Relaxed crystal structures

CuIn2AsTe2 (Cc), relaxed in HSE06:
{"group": "Cc", "cell": {"a": 7.607, "b": 13.184, "c": 7.586, "beta": 109.25}, "sites": [["Cu", "4a", 0, 0.0798, 0], ["In", "4a", -0.0189, 0.4311, -0.0189], ["In", "4a", -0.024, 0.7409, 0.0142], ["As", "4a", 0.3349, 0.0804, 0.1157], ["Te", "4a", 0.374, 0.4253, 0.1368], ["Te", "4a", 0.372, 0.7437, 0.1175]]}

CuGaSiSe4 (I-4), relaxed in HSE06:
{"group": "I-4", "cell": {"a": 5.503, "c": 10.644}, "sites": [["Cu", "2a", 0, 0, 0], ["Si", "2b", 0, 0, 0.5], ["Ga", "2c", 0, 0.5, 0.25], ["Se", "8g", 0.2761, 0.2501, 0.1276]]}
